Relaxed point defects in LuBiO4 (P2/c)

Each is one defect in a periodic cell, named by the atoms that it adds and removes. Nearby atoms may have rearranged, and its site needn't be the most stable one. Unless it was free, the lattice is the bulk crystal's, which may come from another functional.

W in place of one Lu atom (Bi16Lu15O64W, charge +3), loosely relaxed in r2SCAN:
96
Lattice="0 10.8295 0 -10.3644 5.4148 -0.2305 -0.6888 5.4148 10.7856" pbc="T T T"
O -6.663 8.335 -0.039
O -9.108 10.594 0.029
O -6.381 13.743 0.047
O -1.343 8.346 0.086
O -3.765 10.637 0.091
O -9.339 5.181 0.306
O -4.112 5.153 0.272
O -1.101 2.903 0.379
Bi -7.815 14.78 1.116
Bi -2.66 4.059 1.198
Lu -5.179 12.151 1.211
W -0.085 1.332 1.345
Lu -5.363 6.74 1.259
Lu -0.087 6.722 1.347
Bi -2.723 9.359 1.343
Bi -7.878 9.472 1.258
O -9.462 8.336 2.06
O -6.425 10.554 2.195
O -1.193 10.583 2.155
O -6.764 5.213 2.375
O -1.425 5.172 2.428
O -4.169 8.342 2.416
O -9.194 13.766 2.371
O -3.873 13.757 2.501
O -6.819 7.969 2.719
O -9.153 11.003 2.728
O -6.557 13.298 2.696
O -9.48 16.733 2.682
O -1.262 2.207 2.757
O -1.531 7.948 2.815
O -3.935 10.984 2.83
O -4.161 5.694 2.892
Lu -10.592 9.51 3.794
Bi -8.018 6.767 3.938
Lu -5.442 9.514 3.95
Bi -7.995 12.342 3.87
Lu -5.402 14.924 3.921
Bi -2.86 6.813 4.024
Lu -0.267 9.517 4.019
Bi -2.833 12.289 3.994
O -6.776 11.076 4.931
O -9.413 7.914 4.953
O -1.573 11.039 5.028
O -6.663 16.493 4.97
O -1.547 5.648 5.09
O -4.225 7.909 5.134
O -9.423 13.315 5.052
O -4.245 13.295 5.148
O -6.821 8.336 5.431
O -1.645 13.748 5.444
O -6.811 13.763 5.395
O -9.343 16.038 5.356
O -1.611 8.33 5.545
O -9.498 10.573 5.493
O -4.227 5.18 5.584
O -4.269 10.602 5.586
Lu -10.787 17.544 6.478
Lu -5.61 6.752 6.629
Bi -8.209 9.387 6.567
Lu -5.612 12.119 6.628
Bi -8.205 14.765 6.566
Bi -3.014 9.384 6.668
Bi -3.013 14.765 6.674
Lu -0.439 6.712 6.77
O -6.948 10.591 7.659
O -1.709 10.553 7.742
O -6.99 16 7.664
O -9.619 19.177 7.69
O -4.41 8.354 7.816
O -9.579 13.758 7.796
O -1.87 5.196 7.883
O -4.411 13.774 7.855
O -6.994 7.897 8.127
O -6.972 13.286 8.111
O -9.656 11.05 8.221
O -1.796 13.299 8.197
O -9.682 16.493 8.16
O -1.81 7.902 8.295
O -4.455 11.09 8.327
O -4.56 16.507 8.289
Bi -8.366 17.644 9.24
Lu -10.958 20.347 9.224
Bi -3.207 6.778 9.329
Lu -5.785 9.516 9.302
Bi -8.393 12.291 9.259
Lu -5.818 14.929 9.328
Lu -0.631 9.507 9.45
Bi -3.232 12.349 9.389
O -7.305 10.972 10.425
O -7.071 16.512 10.365
O -9.699 18.789 10.433
O -4.42 7.98 10.533
O -2.081 10.993 10.519
O -9.961 13.046 10.488
O -1.745 5.897 10.565
O -4.663 13.312 10.567

Mo in place of one Bi atom (Bi15Lu16MoO64, charge +1), loosely relaxed in r2SCAN:
96
Lattice="0 10.8295 0 -10.3644 5.4148 -0.2305 -0.6888 5.4148 10.7856" pbc="T T T"
O -6.448 13.807 -0.001
O -1.269 2.932 0.123
O -9.11 5.134 0.065
O -1.316 8.335 0.136
O -3.891 5.206 0.196
O -6.608 8.474 0.179
O -8.949 10.42 0.217
O -3.959 10.582 0.227
Lu -10.429 6.722 1.077
Mo -7.861 9.361 1.169
Lu -5.265 12.155 1.206
Bi -7.859 14.766 1.171
Bi -2.66 3.959 1.275
Lu -5.287 6.721 1.273
Bi -2.693 9.382 1.301
Lu -0.092 6.742 1.376
O -6.775 10.413 2.133
O -9.103 8.478 2.171
O -6.596 5.119 2.277
O -1.389 5.156 2.348
O -9.276 13.817 2.341
O -4.088 8.356 2.447
O -1.446 10.609 2.38
O -4.043 13.756 2.443
O -6.665 13.231 2.697
O -1.417 2.488 2.817
O -6.643 7.848 2.758
O -1.474 7.9 2.822
O -9.344 11.144 2.817
O -9.323 16.572 2.784
O -4.111 5.656 2.903
O -4.176 11.079 2.905
Lu -10.618 9.545 3.802
Bi -7.997 6.81 3.928
Lu -5.455 9.484 3.935
Bi -8.074 12.305 3.927
Bi -2.844 12.277 3.934
Lu -5.418 14.906 3.937
Bi -2.855 6.866 3.996
Lu -0.275 9.554 4.044
O -6.775 11.053 4.911
O -1.57 5.663 5.047
O -9.408 7.932 4.962
O -9.453 13.36 5.041
O -6.728 16.447 4.982
O -4.256 7.885 5.134
O -1.627 11.077 5.079
O -4.219 13.284 5.138
O -6.81 8.321 5.433
O -6.834 13.732 5.424
O -1.658 8.345 5.513
O -9.451 10.613 5.475
O -1.609 13.764 5.523
O -9.427 16.047 5.47
O -4.262 5.151 5.601
O -4.338 10.547 5.614
Bi -8.197 9.391 6.543
Lu -5.578 6.717 6.636
Lu -5.601 12.137 6.63
Bi -8.207 14.804 6.579
Lu -0.46 6.718 6.732
Bi -3.02 9.4 6.675
Lu -0.441 12.137 6.741
Bi -3.019 14.753 6.68
O -1.694 10.534 7.744
O -6.969 10.617 7.661
O -9.596 13.75 7.698
O -6.947 16.016 7.656
O -9.569 19.158 7.709
O -1.766 5.137 7.759
O -4.381 8.357 7.849
O -4.439 13.778 7.835
O -6.943 7.932 8.1
O -1.778 7.872 8.237
O -9.682 11.044 8.156
O -6.992 13.333 8.181
O -1.823 13.275 8.233
O -9.635 16.483 8.228
O -4.416 11.087 8.288
O -4.471 16.505 8.323
Bi -8.412 12.224 9.218
Lu -10.946 14.9 9.195
Bi -8.332 17.726 9.218
Lu -5.763 9.555 9.318
Lu -5.786 14.962 9.33
Bi -3.184 6.871 9.381
Bi -3.2 12.276 9.443
Lu -0.622 14.906 9.428
O -7.073 16.548 10.323
O -7.083 11.149 10.353
O -9.749 13.278 10.39
O -9.743 18.656 10.444
O -1.858 11.078 10.458
O -4.628 13.324 10.549
O -1.937 16.476 10.467
O -4.565 7.911 10.552

V in place of one Lu atom (Bi16Lu15O64V, charge +2), loosely relaxed in r2SCAN:
96
Lattice="0 10.8295 0 -10.3644 5.4148 -0.2305 -0.6888 5.4148 10.7856" pbc="T T T"
O -6.617 8.346 -0.032
O -9.075 10.613 0.019
O -1.34 8.353 0.094
O -3.762 10.635 0.094
O -6.4 13.75 0.054
O -1.104 2.896 0.321
O -4.057 5.148 0.28
O -9.318 5.199 0.272
V -10.44 6.728 1.116
Bi -7.836 14.802 1.11
Bi -2.634 3.999 1.209
Bi -7.908 9.411 1.245
Lu -5.204 12.144 1.215
Lu -5.336 6.731 1.255
Lu -0.088 6.721 1.345
Bi -2.702 9.382 1.352
O -9.485 8.339 2.092
O -6.475 10.544 2.183
O -1.211 10.596 2.193
O -6.768 5.21 2.379
O -1.457 5.188 2.432
O -4.15 8.348 2.413
O -9.2 13.774 2.364
O -3.922 13.769 2.493
O -1.305 2.278 2.74
O -6.81 7.949 2.712
O -9.195 11.018 2.738
O -6.565 13.293 2.704
O -9.512 16.728 2.664
O -1.517 7.942 2.82
O -3.967 10.995 2.835
O -4.2 5.713 2.924
Lu -10.6 9.506 3.795
Bi -8.042 6.753 3.909
Lu -5.454 9.512 3.94
Bi -8.006 12.331 3.86
Lu -5.411 14.923 3.932
Bi -2.857 6.813 4.014
Lu -0.273 9.521 4.018
Bi -2.822 12.299 3.963
O -6.781 11.076 4.928
O -9.411 7.907 4.958
O -1.588 11.044 5.032
O -9.423 13.309 5.047
O -6.689 16.495 4.977
O -1.558 5.648 5.097
O -4.223 7.904 5.133
O -4.23 13.287 5.144
O -6.816 8.336 5.427
O -6.809 13.759 5.4
O -9.358 16.029 5.353
O -1.611 8.334 5.542
O -9.498 10.566 5.498
O -1.635 13.756 5.464
O -4.24 5.17 5.594
O -4.291 10.584 5.592
Lu -5.606 6.751 6.635
Bi -8.202 9.379 6.567
Lu -5.61 12.115 6.627
Bi -8.203 14.769 6.563
Bi -3.022 9.376 6.667
Lu -0.428 12.13 6.707
Bi -3.012 14.767 6.681
Lu -0.435 6.711 6.77
O -1.708 10.545 7.735
O -6.928 10.574 7.653
O -6.972 15.991 7.657
O -9.621 19.181 7.69
O -4.417 8.362 7.82
O -9.589 13.766 7.774
O -1.846 5.183 7.879
O -4.414 13.773 7.851
O -6.999 7.894 8.13
O -6.986 13.28 8.113
O -9.667 16.491 8.147
O -9.64 11.055 8.219
O -1.798 13.292 8.205
O -1.814 7.893 8.282
O -4.451 11.091 8.331
O -4.521 16.513 8.291
Lu -10.954 20.352 9.226
Lu -5.775 9.514 9.313
Bi -8.401 12.301 9.289
Lu -5.806 14.932 9.321
Bi -8.37 17.642 9.251
Bi -3.177 6.773 9.375
Lu -0.624 9.504 9.445
Bi -3.224 12.34 9.402
O -7.032 16.531 10.336
O -7.274 10.982 10.422
O -9.712 18.785 10.426
O -4.443 7.96 10.539
O -2.036 11.011 10.506
O -9.921 13.114 10.502
O -1.711 5.881 10.583
O -4.657 13.309 10.561

Ru in place of one Lu atom (Bi16Lu15O64Ru, charge +1), loosely relaxed in r2SCAN:
96
Lattice="0 10.8295 0 -10.3644 5.4148 -0.2305 -0.6888 5.4148 10.7856" pbc="T T T"
O -9.194 7.809 -0.204
O -6.555 8.338 -0.029
O -6.465 13.762 0.049
O -1.258 2.893 0.11
O -9.168 5.329 0.112
O -1.306 8.372 0.13
O -9.104 10.591 0.051
O -3.937 5.165 0.242
O -3.874 10.618 0.165
Ru -10.259 6.655 1.112
Lu -5.26 6.737 1.243
Bi -7.9 9.367 1.22
Lu -5.258 12.144 1.232
Bi -7.851 14.832 1.188
Bi -2.639 3.926 1.267
Lu -0.091 6.722 1.336
Bi -2.636 9.461 1.326
O -9.358 8.104 2.242
O -6.541 10.562 2.222
O -6.622 5.205 2.335
O -1.289 10.696 2.346
O -1.411 5.179 2.366
O -4.044 8.374 2.428
O -9.222 13.733 2.366
O -4.038 13.779 2.471
O -9.331 16.484 2.562
O -1.42 2.482 2.73
O -6.684 7.944 2.699
O -6.614 13.305 2.727
O -1.448 7.937 2.835
O -9.221 10.971 2.751
O -4.145 5.707 2.933
O -4.028 11.047 2.867
Bi -8.02 6.809 3.856
Lu -5.422 9.525 3.927
Bi -8.023 12.283 3.864
Bi -2.806 12.314 3.939
Lu -0.275 4.106 4.047
Bi -2.841 6.878 3.988
Lu -5.413 14.933 3.951
Lu -0.271 9.502 4.063
O -6.775 11.06 4.946
O -9.4 7.908 4.981
O -1.544 11.104 5.021
O -6.725 16.496 4.972
O -1.567 5.673 5.063
O -4.223 7.903 5.149
O -9.415 13.291 5.052
O -4.207 13.295 5.148
O -6.793 8.335 5.413
O -6.804 13.752 5.409
O -9.387 16.005 5.397
O -1.622 8.359 5.534
O -9.487 10.57 5.496
O -1.618 13.775 5.505
O -4.267 5.164 5.619
O -4.272 10.585 5.594
Bi -8.186 9.373 6.545
Lu -10.781 17.558 6.485
Lu -5.596 6.732 6.65
Lu -5.61 12.12 6.629
Bi -8.186 14.771 6.577
Bi -3.038 9.366 6.69
Bi -3.022 14.767 6.688
Lu -0.438 6.713 6.764
O -6.939 10.569 7.659
O -1.714 10.552 7.718
O -6.924 15.98 7.651
O -9.606 19.2 7.692
O -1.793 5.161 7.811
O -4.424 8.362 7.847
O -9.592 13.788 7.781
O -4.426 13.768 7.846
O -6.989 7.889 8.127
O -6.995 13.278 8.112
O -1.812 7.874 8.24
O -9.66 11.094 8.215
O -1.81 13.297 8.214
O -9.639 16.518 8.16
O -4.446 11.078 8.309
O -4.457 16.519 8.331
Lu -5.779 9.519 9.335
Bi -8.391 12.285 9.318
Lu -5.793 14.939 9.327
Bi -8.376 17.696 9.28
Lu -0.63 9.539 9.416
Bi -3.221 12.311 9.4
Lu -0.608 14.929 9.412
Bi -3.159 6.84 9.451
O -7.085 16.513 10.346
O -7.156 11.03 10.403
O -1.933 11.092 10.447
O -9.753 18.803 10.424
O -4.618 13.324 10.542
O -4.563 7.915 10.556
O -1.829 16.527 10.597

Ru in place of one Lu atom (Bi16Lu15O64Ru, charge +3), loosely relaxed in r2SCAN:
96
Lattice="0 10.8295 0 -10.3644 5.4148 -0.2305 -0.6888 5.4148 10.7856" pbc="T T T"
O -6.644 8.336 -0.047
O -9.111 10.587 0.028
O -6.388 13.75 0.046
O -1.33 8.346 0.079
O -3.748 10.652 0.084
O -1.126 2.874 0.336
O -9.294 5.194 0.276
O -4.082 5.158 0.275
Bi -7.817 14.77 1.133
Bi -2.655 4.037 1.217
Bi -7.883 9.447 1.237
Lu -5.193 12.15 1.212
Ru -0.092 1.326 1.348
Lu -5.348 6.739 1.256
Lu -0.086 6.713 1.347
Bi -2.72 9.35 1.324
O -9.435 8.31 2.111
O -6.46 10.562 2.192
O -1.23 10.591 2.18
O -6.783 5.229 2.381
O -1.423 5.166 2.43
O -4.158 8.347 2.418
O -9.205 13.765 2.378
O -3.887 13.759 2.511
O -6.791 7.968 2.708
O -9.173 11.004 2.733
O -6.572 13.313 2.692
O -9.569 16.712 2.711
O -1.251 2.268 2.773
O -1.53 7.942 2.811
O -3.972 10.997 2.831
O -4.166 5.694 2.901
Lu -10.592 9.515 3.812
Bi -8.03 6.772 3.894
Lu -5.448 9.521 3.943
Bi -8.004 12.339 3.868
Lu -5.412 14.934 3.938
Bi -2.867 6.82 4.029
Lu -0.282 9.494 4.037
Bi -2.835 12.284 3.979
O -6.784 11.081 4.932
O -9.403 7.908 4.956
O -1.585 11.035 5.027
O -6.687 16.507 4.968
O -1.566 5.643 5.102
O -4.236 7.912 5.131
O -9.43 13.303 5.059
O -4.238 13.298 5.149
O -6.815 8.345 5.422
O -1.639 13.748 5.445
O -6.816 13.764 5.394
O -9.36 16.02 5.351
O -1.627 8.324 5.546
O -9.503 10.568 5.505
O -4.242 5.181 5.594
O -4.275 10.604 5.583
Lu -10.783 17.539 6.465
Lu -5.612 6.757 6.63
Bi -8.195 9.388 6.562
Lu -5.613 12.125 6.627
Bi -8.208 14.767 6.569
Bi -3.03 9.384 6.672
Bi -3.013 14.768 6.669
Lu -0.443 6.709 6.783
O -1.707 10.547 7.73
O -6.939 10.59 7.658
O -6.978 16 7.657
O -9.602 19.169 7.689
O -4.418 8.363 7.82
O -9.586 13.758 7.796
O -1.855 5.178 7.89
O -4.406 13.776 7.856
O -6.985 7.899 8.129
O -6.983 13.287 8.11
O -9.642 11.047 8.22
O -1.789 13.289 8.191
O -9.668 16.488 8.151
O -1.821 7.896 8.293
O -4.448 11.092 8.324
O -4.538 16.521 8.293
Bi -8.36 17.649 9.234
Lu -10.938 20.325 9.205
Lu -5.78 9.522 9.308
Bi -8.393 12.285 9.278
Lu -5.811 14.936 9.312
Bi -3.193 6.779 9.375
Lu -0.63 9.51 9.431
Bi -3.223 12.345 9.389
O -7.262 10.987 10.42
O -7.065 16.512 10.357
O -9.699 18.779 10.437
O -1.657 5.871 10.534
O -4.441 7.981 10.543
O -2.065 10.99 10.514
O -9.968 13.109 10.479
O -4.647 13.325 10.57

Ru in place of one Lu atom (Bi16Lu15O64Ru, charge -3), loosely relaxed in r2SCAN:
96
Lattice="0 10.8295 0 -10.3644 5.4148 -0.2305 -0.6888 5.4148 10.7856" pbc="T T T"
O -6.461 13.767 0.026
O -1.266 8.04 0.11
O -6.274 8.378 0.081
O -9.182 10.691 0.083
O -9.503 5.664 0.214
O -1.165 2.414 0.34
O -4.056 5.121 0.283
O -4.134 10.606 0.251
Bi -2.576 3.912 1.112
Bi -7.8 9.423 1.059
Bi -2.677 9.382 1.132
Bi -7.923 14.981 1.103
Lu -10.438 12.092 1.187
Lu -5.279 12.197 1.238
Lu -5.245 6.765 1.27
Ru -10.44 6.648 1.555
O -9.225 8.12 2.147
O -6.66 10.726 2.299
O -1.424 10.704 2.311
O -9.188 13.662 2.342
O -1.411 5.082 2.366
O -6.648 5.323 2.388
O -4.007 8.342 2.485
O -3.875 13.758 2.461
O -6.572 8.035 2.716
O -6.532 13.394 2.744
O -9.29 10.969 2.824
O -9.427 16.449 2.805
O -4.142 5.695 2.94
O -1.396 7.868 2.881
O -4.17 11.107 2.915
O -1.218 2.374 2.956
Bi -7.975 12.284 3.748
Bi -7.919 6.851 3.799
Lu -10.615 9.529 3.843
Lu -5.42 9.563 3.905
Lu -5.404 14.967 3.919
Bi -2.862 6.895 3.975
Bi -2.838 12.272 3.959
Lu -0.271 9.419 4.072
O -1.598 5.651 5.042
O -9.348 7.936 4.982
O -6.86 11.037 5.008
O -9.36 13.279 4.984
O -1.611 11.001 5.064
O -4.217 13.322 5.145
O -6.799 16.44 5.056
O -4.211 7.934 5.175
O -6.734 8.34 5.421
O -6.742 13.755 5.409
O -1.616 13.748 5.501
O -9.502 15.979 5.451
O -4.297 5.194 5.612
O -1.611 8.327 5.57
O -9.559 10.563 5.552
O -4.31 10.62 5.609
Lu -10.764 17.565 6.443
Bi -8.171 9.382 6.485
Lu -10.787 12.149 6.488
Bi -8.142 14.829 6.487
Lu -5.612 12.154 6.625
Bi -3.027 14.781 6.648
Lu -5.599 6.742 6.662
Bi -3.037 9.397 6.68
O -9.578 13.772 7.587
O -1.78 5.216 7.709
O -7.053 10.648 7.716
O -6.976 16.029 7.699
O -9.564 19.191 7.669
O -4.431 8.386 7.84
O -1.79 10.656 7.768
O -4.407 13.774 7.829
O -6.963 7.915 8.116
O -6.953 13.335 8.097
O -1.79 13.318 8.167
O -9.68 16.553 8.166
O -1.785 7.933 8.292
O -9.772 11.108 8.275
O -4.529 11.09 8.324
O -4.503 16.532 8.313
Lu -10.863 14.955 9.124
Bi -8.36 12.285 9.176
Lu -5.809 9.522 9.341
Lu -5.78 14.947 9.32
Bi -8.391 17.753 9.274
Bi -3.125 6.774 9.411
Bi -3.14 12.218 9.371
Lu -0.656 14.876 9.361
O -9.483 13.651 10.214
O -2.316 15.925 10.291
O -7.245 11.062 10.42
O -7.219 16.461 10.384
O -9.793 18.858 10.365
O -4.488 7.955 10.52
O -2.098 10.695 10.47
O -4.544 13.305 10.504

Ru in place of one Lu atom (Bi16Lu15O64Ru, charge -2, atomic moments summing to 2.8 μB), loosely relaxed in r2SCAN:
96
Lattice="0 10.8295 0 -10.3644 5.4148 -0.2305 -0.6888 5.4148 10.7856" pbc="T T T"
O -6.436 13.667 -0.032
O -1.286 8.044 0.134
O -6.356 8.307 0.054
O -9.186 10.733 0.064
O -9.561 5.635 0.219
O -4.121 5.084 0.308
O -4.19 10.544 0.282
O -1.127 2.333 0.358
Bi -2.706 9.358 1.146
Bi -7.823 9.456 1.058
Bi -7.898 14.92 1.141
Bi -2.593 3.92 1.168
Lu -5.257 12.185 1.238
Lu -5.256 6.743 1.276
Lu -0.092 6.684 1.433
Ru -0.13 1.257 1.723
O -9.261 8.112 2.091
O -6.617 10.723 2.287
O -1.334 10.654 2.251
O -1.387 5.127 2.406
O -9.243 13.607 2.388
O -6.657 5.391 2.451
O -4.068 8.335 2.462
O -3.93 13.741 2.514
O -6.648 8.059 2.732
O -6.568 13.416 2.728
O -9.238 10.918 2.807
O -9.406 16.469 2.84
O -4.103 5.68 2.938
O -1.46 7.918 2.88
O -4.076 11.079 2.911
O -1.286 2.385 2.961
Bi -7.989 12.283 3.745
Bi -7.928 6.814 3.772
Lu -10.612 9.528 3.843
Lu -10.619 14.845 3.839
Lu -5.418 9.571 3.908
Lu -5.408 14.976 3.931
Bi -2.855 6.883 3.993
Bi -2.866 12.309 4.008
O -9.319 7.904 4.935
O -1.592 11.049 5.029
O -6.819 11.087 4.979
O -9.34 13.278 5.012
O -1.558 5.686 5.057
O -6.819 16.479 5.067
O -4.202 7.937 5.167
O -4.228 13.333 5.183
O -6.713 8.377 5.429
O -6.732 13.788 5.422
O -9.52 10.555 5.548
O -1.628 13.775 5.516
O -9.5 15.974 5.463
O -4.263 5.205 5.608
O -1.6 8.354 5.595
O -4.281 10.623 5.61
Lu -10.753 17.582 6.443
Bi -8.153 9.368 6.508
Lu -10.748 12.168 6.504
Bi -8.143 14.832 6.494
Lu -5.619 12.147 6.641
Lu -5.602 6.746 6.66
Bi -3.032 9.396 6.693
Bi -3.024 14.798 6.69
O -9.572 13.812 7.6
O -9.597 19.232 7.642
O -1.764 5.243 7.723
O -6.989 10.604 7.687
O -1.766 10.663 7.732
O -6.93 15.988 7.676
O -4.418 8.372 7.835
O -4.399 13.77 7.846
O -6.997 7.889 8.085
O -6.953 13.307 8.104
O -1.784 13.336 8.189
O -9.64 16.588 8.153
O -1.778 7.96 8.306
O -9.722 11.143 8.294
O -4.492 11.079 8.328
O -4.497 16.522 8.309
Lu -10.859 15.01 9.103
Bi -8.35 12.336 9.25
Lu -5.803 9.497 9.343
Lu -5.783 14.927 9.323
Bi -8.379 17.76 9.32
Bi -3.109 6.768 9.388
Bi -3.139 12.238 9.376
Lu -0.634 14.918 9.391
O -9.555 13.665 10.223
O -2.382 15.888 10.276
O -7.261 11.024 10.406
O -7.234 16.4 10.372
O -9.803 18.864 10.355
O -4.454 7.909 10.52
O -2.117 10.718 10.465
O -4.555 13.287 10.513

Ru in place of one Lu atom (Bi16Lu15O64Ru, charge +2, atomic moments summing to 0.9 μB), loosely relaxed in r2SCAN:
96
Lattice="0 10.8295 0 -10.3644 5.4148 -0.2305 -0.6888 5.4148 10.7856" pbc="T T T"
O -6.564 8.337 -0.032
O -9.092 10.6 0.042
O -1.322 8.366 0.112
O -3.828 10.624 0.141
O -6.423 13.75 0.052
O -1.172 2.875 0.196
O -9.278 5.259 0.224
O -3.969 5.158 0.261
Ru -10.349 6.693 1.12
Bi -7.899 9.378 1.216
Lu -5.234 12.132 1.228
Bi -7.832 14.801 1.162
Bi -2.636 3.934 1.261
Lu -5.293 6.721 1.252
Lu -0.091 6.722 1.335
Bi -2.672 9.417 1.345
O -9.475 8.237 2.135
O -6.507 10.54 2.203
O -1.187 10.638 2.247
O -6.673 5.193 2.352
O -1.43 5.184 2.386
O -4.108 8.351 2.424
O -9.219 13.757 2.359
O -4.011 13.767 2.486
O -1.407 2.407 2.734
O -6.783 7.941 2.7
O -9.208 10.984 2.743
O -6.605 13.288 2.716
O -9.395 16.602 2.668
O -1.494 7.964 2.823
O -3.962 11.002 2.845
O -4.165 5.704 2.934
Bi -8.021 6.787 3.926
Lu -5.435 9.517 3.932
Bi -8.02 12.293 3.872
Lu -5.411 14.924 3.947
Lu -0.27 4.11 4.036
Bi -2.855 6.86 4.005
Bi -2.826 12.309 3.979
Lu -0.258 9.509 4.055
O -9.42 7.918 4.949
O -6.768 11.063 4.943
O -1.545 11.082 5.011
O -9.42 13.304 5.046
O -6.694 16.491 4.984
O -1.553 5.678 5.068
O -4.233 7.909 5.147
O -4.233 13.294 5.153
O -6.817 8.327 5.419
O -6.809 13.749 5.405
O -9.356 16.029 5.384
O -1.623 8.348 5.535
O -9.481 10.578 5.494
O -1.64 13.769 5.484
O -4.246 5.17 5.61
O -4.26 10.596 5.582
Lu -10.785 17.558 6.48
Bi -8.186 9.392 6.564
Lu -5.598 12.122 6.631
Bi -8.178 14.78 6.575
Lu -5.589 6.741 6.652
Bi -3.027 9.375 6.686
Bi -3.016 14.775 6.698
Lu -0.432 6.718 6.766
O -6.927 10.585 7.666
O -1.698 10.555 7.714
O -6.929 15.99 7.659
O -9.604 19.191 7.683
O -1.793 5.176 7.826
O -4.418 8.367 7.84
O -9.57 13.776 7.778
O -4.416 13.773 7.852
O -6.983 7.903 8.129
O -6.969 13.288 8.112
O -9.64 11.076 8.229
O -1.802 13.301 8.21
O -9.637 16.511 8.155
O -1.809 7.899 8.253
O -4.436 11.084 8.318
O -4.464 16.516 8.314
Lu -10.964 20.344 9.193
Lu -5.768 9.523 9.334
Bi -8.374 12.299 9.286
Lu -5.783 14.939 9.331
Bi -8.362 17.682 9.266
Bi -3.159 6.826 9.414
Lu -0.616 9.534 9.419
Bi -3.214 12.324 9.409
O -7.066 16.516 10.344
O -7.234 10.997 10.42
O -9.723 18.81 10.426
O -1.958 11.058 10.463
O -9.868 13.192 10.518
O -4.499 7.937 10.558
O -4.631 13.312 10.557
O -1.78 16.586 10.55

Mn in place of one Lu atom (Bi16Lu15MnO64, charge +4), loosely relaxed in r2SCAN:
96
Lattice="0 10.8295 0 -10.3644 5.4148 -0.2305 -0.6888 5.4148 10.7856" pbc="T T T"
O -6.891 8.258 -0.068
O -1.421 8.285 0.025
O -6.44 13.725 -0.015
O -9.279 10.362 0.078
O -3.806 10.66 0.096
O -4.12 5.165 0.238
O -9.547 7.262 0.284
O -9.37 15.651 0.282
Bi -2.662 4.096 1.146
Mn -10.407 6.245 1.211
Lu -5.347 6.751 1.244
Lu -5.178 12.176 1.2
Bi -7.777 14.719 1.172
Bi -2.725 9.358 1.272
Bi -7.872 9.546 1.306
Lu -0.103 6.661 1.353
O -1.136 1.821 2.114
O -1.087 10.18 2.189
O -6.384 10.575 2.2
O -6.753 5.242 2.343
O -1.274 4.935 2.393
O -4.047 8.33 2.444
O -3.706 13.709 2.539
O -9.11 13.758 2.49
O -9.063 8.495 2.641
O -9.431 16.643 2.588
O -6.525 7.944 2.723
O -6.478 13.346 2.691
O -4.064 5.652 2.839
O -1.429 7.739 2.845
O -3.901 11.004 2.78
O -9.116 11.118 2.752
Bi -7.976 6.984 3.85
Lu -10.608 14.821 3.844
Lu -10.49 9.63 3.938
Lu -5.38 9.561 3.919
Bi -7.948 12.431 3.909
Lu -5.423 15.019 3.931
Bi -2.865 6.834 4.031
Bi -2.959 12.27 4.105
O -1.361 11.214 4.802
O -6.689 11.155 4.917
O -6.709 16.605 4.927
O -9.377 7.912 5.118
O -4.217 7.954 5.144
O -1.579 5.667 5.156
O -9.407 13.29 5.166
O -4.314 13.398 5.17
O -1.685 13.763 5.337
O -6.783 8.441 5.389
O -6.845 13.861 5.385
O -9.4 16.01 5.373
O -1.628 8.378 5.509
O -4.091 10.746 5.501
O -4.247 5.252 5.579
O -9.453 10.62 5.607
Lu -10.786 17.566 6.449
Lu -5.606 6.791 6.625
Bi -8.192 9.337 6.597
Lu -5.615 12.204 6.618
Bi -8.249 14.82 6.612
Bi -2.992 14.836 6.645
Bi -3.061 9.336 6.668
Lu -0.463 6.739 6.82
O -1.749 10.59 7.621
O -4.576 8.51 7.734
O -7.102 10.72 7.712
O -6.975 16.071 7.651
O -4.405 13.87 7.838
O -9.618 19.203 7.763
O -1.806 5.16 7.887
O -9.569 13.758 7.924
O -7.023 7.943 8.08
O -1.829 13.285 8.123
O -6.934 13.382 8.071
O -9.658 16.489 8.112
O -1.929 7.903 8.157
O -4.512 11.155 8.304
O -4.487 16.628 8.316
O -9.839 11.175 8.405
Bi -8.287 12.256 9.152
Bi -8.371 17.665 9.215
Lu -5.814 9.551 9.3
Lu -0.75 9.609 9.322
Lu -5.801 15.023 9.284
Bi -3.286 12.42 9.358
Bi -3.154 6.841 9.511
Lu -0.622 14.833 9.461
O -7.282 10.997 10.431
O -7.177 16.465 10.399
O -4.616 7.95 10.505
O -2.111 11.087 10.483
O -4.759 13.364 10.531
O -9.758 18.583 10.465
O -2.087 8.451 10.681
O -1.817 16.501 10.681
